Relaxed structures: P63/mmc Ru(0001) on R-3m Sb(0001)

19 cells of Ru(0001) on 7 of Sb(0001), with [8-1-70] along [41-50]; the film is strained by −2.6% and −2.6% in the plane and +1.4% along its normal. The learned potential PET-MAD placed the film on the substrate, for up to three pairs of terminations. DFT then relaxed up to 6 Å on each side of the interface, with the rest of the substrate held and the rest of the film rigid, and the same atoms of each slab alone.

The interface (Ru114Sb56), relaxed in r2SCAN+rVV10:
170
Lattice="-2.1648 11.2488 0 -8.6593 -7.4992 0 0 0 40.32" pbc="T T F"
Sb -8.659 -7.494 7.252
Sb -6.494 -3.744 7.252
Sb -8.659 0.005 7.252
Sb -4.329 0.005 7.252
Sb -6.494 3.755 7.252
Sb -2.164 3.755 7.252
Sb -4.329 7.504 7.252
Sb -8.656 -2.495 8.753
Sb -4.327 -2.495 8.753
Sb -6.492 1.255 8.753
Sb -2.162 1.255 8.753
Sb -8.656 5.004 8.753
Sb -4.327 5.004 8.753
Sb -2.162 8.754 8.753
Sb -8.654 -4.996 11.073
Sb -6.49 -1.246 11.073
Sb -2.16 -1.246 11.073
Sb -8.654 2.503 11.073
Sb -4.325 2.503 11.073
Sb -6.49 6.253 11.073
Sb -2.16 6.253 11.073
Sb -6.495 -3.75 12.563
Sb -8.659 0 12.563
Sb -4.33 0 12.563
Sb 0 0 12.563
Sb -6.495 3.75 12.563
Sb -2.165 3.75 12.563
Sb -4.33 7.499 12.563
Sb -8.659 -2.5 14.825
Sb -4.33 -2.5 14.825
Sb -6.495 1.25 14.825
Sb -2.165 1.25 14.825
Sb -8.659 5 14.825
Sb -4.33 5 14.825
Sb -2.165 8.749 14.825
Sb -8.654 -4.993 16.377
Sb -6.508 -1.272 16.351
Sb -2.161 -1.266 16.376
Sb -8.637 2.493 16.357
Sb -4.347 2.499 16.381
Sb -2.172 6.265 16.358
Sb -6.494 6.246 16.469
Sb -2.211 3.731 18.446
Sb -8.64 -7.469 18.453
Sb -6.481 -3.664 18.481
Sb -8.663 -0.008 18.453
Sb -4.302 -0.049 18.453
Sb -6.587 3.716 18.497
Sb -4.271 7.425 18.487
Sb -2.163 1.234 19.889
Sb -4.212 -2.535 20.098
Sb -8.843 -2.443 20.131
Sb -6.459 1.059 20.13
Sb -4.408 4.882 20.108
Sb -8.723 5.128 20.101
Sb -2.013 8.859 20.125
Ru -8.298 -5.444 22.429
Ru -5.786 -4.652 22.417
Ru -2.72 -1.294 22.433
Ru -9.673 -1.102 22.423
Ru -7.153 -0.31 22.426
Ru -4.662 0.492 22.426
Ru -2.149 1.274 22.435
Ru -9.102 1.477 22.423
Ru -4.079 3.05 22.43
Ru -1.569 3.836 22.425
Ru -6.026 4.83 22.422
Ru -5.456 7.381 22.42
Ru -2.384 10.734 22.423
Ru -7.711 -2.88 22.459
Ru -5.247 -2.074 22.461
Ru -6.594 2.28 22.454
Ru -8.525 4.008 22.463
Ru -3.497 5.629 22.462
Ru -2.967 8.167 22.459
Ru -7.273 -4.335 24.537
Ru -4.764 -3.537 24.52
Ru -9.211 -2.544 24.502
Ru -4.191 -0.963 24.535
Ru -1.689 -0.186 24.523
Ru -8.641 0.021 24.546
Ru -6.133 0.807 24.503
Ru -3.633 1.602 24.525
Ru -1.113 2.391 24.528
Ru -5.554 3.381 24.538
Ru -3.057 4.157 24.532
Ru -10.013 4.365 24.532
Ru -7.499 5.155 24.523
Ru -4.996 5.939 24.523
Ru -4.437 8.512 24.539
Ru -1.915 9.295 24.503
Ru -6.706 -1.751 24.555
Ru -8.074 2.577 24.552
Ru -2.479 6.728 24.552
Ru -8.301 -5.444 26.686
Ru -5.793 -4.651 26.677
Ru -7.732 -2.882 26.677
Ru -5.222 -2.087 26.679
Ru -2.718 -1.297 26.688
Ru -9.665 -1.102 26.685
Ru -7.162 -0.308 26.685
Ru -4.657 0.478 26.675
Ru -2.147 1.266 26.672
Ru -9.1 1.462 26.687
Ru -6.588 2.254 26.675
Ru -4.084 3.044 26.685
Ru -1.577 3.835 26.673
Ru -8.53 4.03 26.681
Ru -6.024 4.82 26.676
Ru -3.514 5.606 26.681
Ru -5.453 7.382 26.677
Ru -2.947 8.179 26.675
Ru -2.375 10.739 26.671
Ru -7.271 -4.32 28.862
Ru -4.764 -3.531 28.862
Ru -9.207 -2.544 28.862
Ru -6.701 -1.755 28.862
Ru -4.194 -0.965 28.862
Ru -1.688 -0.176 28.862
Ru -8.638 0.022 28.862
Ru -6.131 0.811 28.862
Ru -3.624 1.6 28.862
Ru -1.118 2.39 28.862
Ru -8.068 2.587 28.862
Ru -5.561 3.376 28.862
Ru -3.055 4.166 28.862
Ru -10.005 4.363 28.862
Ru -7.498 5.152 28.862
Ru -4.992 5.942 28.862
Ru -2.485 6.731 28.862
Ru -4.422 8.507 28.862
Ru -1.915 9.297 28.862
Ru -8.296 -5.437 31.032
Ru -5.789 -4.648 31.032
Ru -7.726 -2.871 31.032
Ru -5.219 -2.082 31.032
Ru -2.713 -1.293 31.032
Ru -9.663 -1.095 31.032
Ru -7.156 -0.306 31.032
Ru -4.65 0.483 31.032
Ru -2.143 1.273 31.032
Ru -9.093 1.47 31.032
Ru -6.587 2.26 31.032
Ru -4.08 3.049 31.032
Ru -1.573 3.838 31.032
Ru -8.524 4.036 31.032
Ru -6.017 4.825 31.032
Ru -3.51 5.614 31.032
Ru -5.447 7.391 31.032
Ru -2.941 8.18 31.032
Ru -2.371 10.745 31.032
Ru -7.268 -4.32 33.119
Ru -4.762 -3.53 33.119
Ru -9.205 -2.544 33.119
Ru -6.699 -1.754 33.119
Ru -4.192 -0.965 33.119
Ru -1.685 -0.175 33.119
Ru -8.636 0.022 33.119
Ru -6.129 0.811 33.119
Ru -3.622 1.601 33.119
Ru -1.116 2.39 33.119
Ru -8.066 2.588 33.119
Ru -5.559 3.377 33.119
Ru -3.053 4.166 33.119
Ru -10.003 4.364 33.119
Ru -7.496 5.153 33.119
Ru -4.99 5.942 33.119
Ru -2.483 6.732 33.119
Ru -4.42 8.508 33.119
Ru -1.913 9.297 33.119

The strained slab of P63/mmc Ru(0001) alone (Ru114), relaxed in r2SCAN+rVV10:
114
Lattice="-2.1648 11.2488 0 -8.6593 -7.4992 0 0 0 24" pbc="T T F"
Ru -8.302 -5.434 6.662
Ru -5.795 -4.645 6.662
Ru -7.732 -2.869 6.662
Ru -5.225 -2.079 6.662
Ru -2.719 -1.29 6.662
Ru -9.669 -1.093 6.662
Ru -7.162 -0.303 6.662
Ru -4.655 0.486 6.662
Ru -2.149 1.276 6.662
Ru -9.099 1.473 6.662
Ru -6.593 2.262 6.662
Ru -4.086 3.052 6.662
Ru -1.579 3.841 6.662
Ru -8.529 4.038 6.662
Ru -6.023 4.828 6.662
Ru -3.516 5.617 6.662
Ru -5.453 7.393 6.662
Ru -2.946 8.183 6.662
Ru -2.377 10.748 6.662
Ru -7.28 -4.318 8.743
Ru -4.773 -3.529 8.743
Ru -9.217 -2.542 8.743
Ru -6.71 -1.753 8.743
Ru -4.203 -0.963 8.743
Ru -1.697 -0.174 8.743
Ru -8.647 0.023 8.743
Ru -6.14 0.813 8.743
Ru -3.634 1.602 8.743
Ru -1.127 2.392 8.742
Ru -8.077 2.589 8.743
Ru -5.571 3.378 8.743
Ru -3.064 4.168 8.743
Ru -10.014 4.365 8.743
Ru -7.508 5.155 8.743
Ru -5.001 5.944 8.743
Ru -2.494 6.733 8.743
Ru -4.431 8.509 8.743
Ru -1.925 9.299 8.743
Ru -8.303 -5.439 10.891
Ru -5.796 -4.65 10.891
Ru -7.733 -2.874 10.891
Ru -5.227 -2.085 10.891
Ru -2.72 -1.295 10.891
Ru -9.67 -1.098 10.891
Ru -7.164 -0.308 10.891
Ru -4.657 0.481 10.891
Ru -2.15 1.27 10.891
Ru -9.101 1.468 10.891
Ru -6.594 2.257 10.891
Ru -4.087 3.046 10.892
Ru -1.581 3.836 10.891
Ru -8.531 4.033 10.891
Ru -6.024 4.823 10.891
Ru -3.518 5.612 10.891
Ru -5.455 7.388 10.891
Ru -2.948 8.177 10.891
Ru -2.378 10.743 10.891
Ru -7.272 -4.319 13.073
Ru -4.765 -3.53 13.073
Ru -9.209 -2.543 13.073
Ru -6.702 -1.754 13.073
Ru -4.196 -0.964 13.073
Ru -1.689 -0.175 13.073
Ru -8.639 0.022 13.073
Ru -6.133 0.812 13.073
Ru -3.626 1.601 13.073
Ru -1.119 2.391 13.073
Ru -8.069 2.588 13.073
Ru -5.563 3.377 13.073
Ru -3.056 4.167 13.073
Ru -10.006 4.364 13.073
Ru -7.5 5.153 13.073
Ru -4.993 5.943 13.073
Ru -2.486 6.732 13.073
Ru -4.423 8.508 13.073
Ru -1.917 9.298 13.073
Ru -8.297 -5.436 15.243
Ru -5.79 -4.647 15.243
Ru -7.727 -2.871 15.243
Ru -5.221 -2.081 15.243
Ru -2.714 -1.292 15.243
Ru -9.664 -1.095 15.243
Ru -7.157 -0.305 15.243
Ru -4.651 0.484 15.243
Ru -2.144 1.274 15.243
Ru -9.095 1.471 15.243
Ru -6.588 2.26 15.243
Ru -4.081 3.05 15.243
Ru -1.575 3.839 15.243
Ru -8.525 4.037 15.243
Ru -6.018 4.826 15.243
Ru -3.512 5.615 15.243
Ru -5.448 7.391 15.243
Ru -2.942 8.181 15.243
Ru -2.372 10.746 15.243
Ru -7.27 -4.319 17.33
Ru -4.763 -3.529 17.33
Ru -9.207 -2.543 17.33
Ru -6.7 -1.753 17.33
Ru -4.193 -0.964 17.33
Ru -1.687 -0.174 17.33
Ru -8.637 0.023 17.33
Ru -6.13 0.812 17.33
Ru -3.624 1.602 17.33
Ru -1.117 2.391 17.33
Ru -8.067 2.588 17.33
Ru -5.561 3.378 17.33
Ru -3.054 4.167 17.33
Ru -10.004 4.365 17.33
Ru -7.498 5.154 17.33
Ru -4.991 5.943 17.33
Ru -2.484 6.733 17.33
Ru -4.421 8.509 17.33
Ru -1.915 9.298 17.33
